Relaxed surfaces of Mg2Si5N8 (Pmn21)

Miller indices refer to the conventional cell with roughly a = 5.5 Å, b = 6.7 Å, c = 9.2 Å. A slab's termination, or an adsorbate's site, needn't be the most stable one. Unless it was free, the lattice is the bulk crystal's, which may come from another functional.

A (112) slab (16 Mg, 64 N and 40 Si atoms), relaxed in r2SCAN with the first 46 atoms held:
120
Lattice="8.8772 0 0 -1.6031 12.7601 0 0 0 26.7694" pbc="T T F"
N 0.882 12.003 11.036
Si 1.305 6.241 11.184
Si 6.118 3.252 11.353
N 7.396 4.429 11.371
Si 6.444 0.324 11.503
N 5.683 9.388 11.516
Mg 1.594 0.97 11.639
N 2.54 5.135 11.557
N 3.029 10.27 11.863
Mg 6.871 11.041 11.906
N 2.979 2.46 12.1
N 4.845 0.291 12.206
N 6.212 6.77 12.215
Si 2.116 11.701 12.164
Si 2.544 8.693 12.354
N 0.18 6.369 12.528
N 7.69 0.004 12.626
Si 7.458 5.669 12.606
Si 5.524 8.238 12.806
Si 4.307 1.765 12.938
N 5.633 2.863 12.958
N 3.853 7.885 13.118
Mg 3.431 5.847 13.242
N 1.266 8.786 13.527
N 1.172 0.976 13.682
Mg 1.791 2.954 13.725
N 1.442 11.573 13.782
Si 0.718 7.193 13.952
Si 8.379 0.687 14.053
N 7.22 4.86 14.136
N 6.122 9.016 14.22
Si 6.545 3.254 14.367
Si 2.481 0.265 14.536
N 3.759 1.442 14.555
N 7.78 2.148 14.74
N 2.046 6.4 14.7
Si 1.204 10.097 14.686
Mg 5.231 10.743 14.823
N -0.608 7.283 15.047
Mg 3.234 8.054 15.089
Si 7.357 8.714 15.347
N 6.616 12.233 15.283
N 2.575 3.782 15.398
N -0.395 10.064 15.39
Si 7.784 5.706 15.538
N 5.42 3.382 15.712
N 1.509 1.981 7.179
N 1.322 4.827 7.407
N -0.61 7.104 7.43
Mg 0.452 8.794 7.395
Si 0.89 0.629 7.856
Si 0.858 6.271 8.118
Si 6.847 6.597 8.069
N 1.944 7.577 8.115
Mg 3.486 1.37 8.192
N 5.621 1.998 8.179
Si 1.257 3.329 8.184
N 6.012 10.211 8.179
N 0.527 12.383 8.295
N 8.13 0.43 8.376
Si 4.925 9.019 8.45
Mg 4.955 3.827 8.61
N 5.539 7.484 8.606
N 6.653 5.141 8.817
Si 7.178 1.857 8.883
N -0.375 3.102 9.004
Si 6.17 11.649 9.12
N 0.643 9.657 9.233
N 2.643 3.179 9.278
Si 2.039 8.616 9.447
N 3.603 9.421 9.391
Si 0.29 11.315 9.624
Si 8.026 4.598 9.744
Mg 7.372 9.211 9.716
N 0.353 5.837 9.788
N -1.363 11.228 10.051
N 4.881 11.797 10.31
Mg 5.455 6.044 10.442
N 6.711 1.79 10.615
N 4.823 4.053 10.621
Si 4.347 10.218 10.781
Si 3.161 3.703 10.857
N 1.977 7.826 10.989
Si 3.814 2.663 15.797
N 2.416 9.763 15.815
Si 1.884 5.254 15.965
Si -0.918 11.528 16.091
N 0.398 12.633 16.137
Mg -0.009 2.869 16.316
N 0.231 4.883 16.297
Mg 6.863 0.014 16.676
N 6.557 5.773 16.795
N 4.701 10.819 16.86
N 6.614 8.651 16.96
Si 5.981 4.176 17.138
N 3.575 1.895 17.333
Si 3.006 10.434 17.264
N 2.518 6.076 17.414
Si 2.849 0.307 17.61
N 7.36 11.233 17.71
Si 6.025 10.107 17.761
N 7.333 3.308 17.933
Si 6.777 7.207 17.912
N 2.458 11.914 17.968
Si 4.003 5.848 18.086
Mg 1.223 7.746 18.095
N 4.662 4.311 18.228
Mg -0.384 5.101 18.236
N 2.82 9.044 18.408
N -0.613 7.011 18.644
Si -1.396 12.659 18.599
N 7.506 0.528 18.733
N 5.006 7.099 18.667
N 1.611 0.657 18.769
Si 3.91 2.766 18.841
Si 6.77 2.041 18.874
Si 4.328 8.666 18.959
N 5.424 9.838 19.322
Mg 3.9 12.418 19.27
N 5.266 1.803 19.476

A (101) slab (12 Mg, 48 N and 30 Si atoms), relaxed in r2SCAN with the first 36 atoms held:
90
Lattice="6.8204 0 0 0 10.9029 0 0 0 28.8684" pbc="T T F"
N 3.773 1.846 12.009
N 3.048 7.297 12.009
N 4.015 4.666 12.084
N 2.806 10.118 12.084
Mg 6.576 5.123 12.363
Mg 0.244 10.574 12.363
N 6.206 3.131 12.801
Si 4.49 3.18 12.848
N 0.614 8.582 12.801
Si 2.331 8.631 12.848
Si 2.887 0.707 12.996
Si 3.934 6.159 12.996
N 1.265 1.164 13.275
N 5.556 6.616 13.275
Si 0.369 2.423 14.043
Si 6.452 7.874 14.043
N 3.773 0.35 14.459
N 3.942 3.138 14.48
N 3.048 5.801 14.459
N 2.878 8.589 14.48
N 1.148 3.733 14.844
N 5.673 9.185 14.844
Si 2.755 4.204 15.131
Si 4.066 9.655 15.131
N 6.206 1.641 15.24
N 0.614 7.092 15.24
Si 4.49 1.705 15.263
Si 2.331 7.157 15.263
Mg 6.809 5.161 15.715
Mg 0.012 10.612 15.715
N 4.015 1.705 16.934
N 3.048 4.336 16.859
N 2.806 7.156 16.934
N 3.773 9.787 16.859
Mg 6.576 2.162 17.213
Mg 0.244 7.613 17.213
N 2.589 2.212 7.245
N 4.195 7.675 7.2
N 3.121 10.24 7.168
Mg 6.311 8.13 7.34
Mg 0.487 2.46 7.389
N 0.608 0.551 7.912
Si 2.34 0.62 7.871
N 6.263 6.096 7.963
Si 3.901 9.106 8.116
Si 4.663 6.453 8.156
Si 2.637 3.28 8.485
N 1.168 3.993 8.686
N 5.537 9.452 8.663
Si 6.474 10.805 9.181
Si 0.329 5.386 9.26
N 2.866 0.666 9.623
N 3.831 6.03 9.573
N 2.984 8.724 9.606
N 3.824 3.259 9.654
N 5.707 1.207 10.026
N 1.102 6.63 10.128
Si 4.103 1.62 10.301
Si 2.691 7.162 10.293
N 6.13 4.636 10.419
Si 4.453 4.662 10.417
N 0.639 10.095 10.417
Si 2.337 10.13 10.393
Mg 6.76 8.21 10.732
Mg 0.018 2.712 10.761
Si 4.48 0.174 17.736
N 6.169 0.217 17.717
N 0.606 5.591 17.714
Si 2.339 5.696 17.748
Si 2.82 8.683 17.738
Si 3.971 3.214 17.84
N 1.223 9.212 17.968
N 5.598 3.541 18.348
Si 0.298 10.298 18.916
Si 6.485 4.942 19.035
N 3.796 8.284 19.014
N 3.085 2.838 19.349
N 3.907 0.099 19.436
N 2.899 5.671 19.422
Si 2.646 1.204 19.53
N 1.062 0.846 19.62
N 5.65 6.183 19.802
Mg 6.507 2.326 19.977
Si 4.105 6.885 19.976
Si 2.307 4.213 20.149
N 6.218 9.536 20.131
N 0.655 4.048 20.176
Si 4.533 9.304 20.168
Mg 6.362 7.691 20.992
N 4.366 7.996 21.347
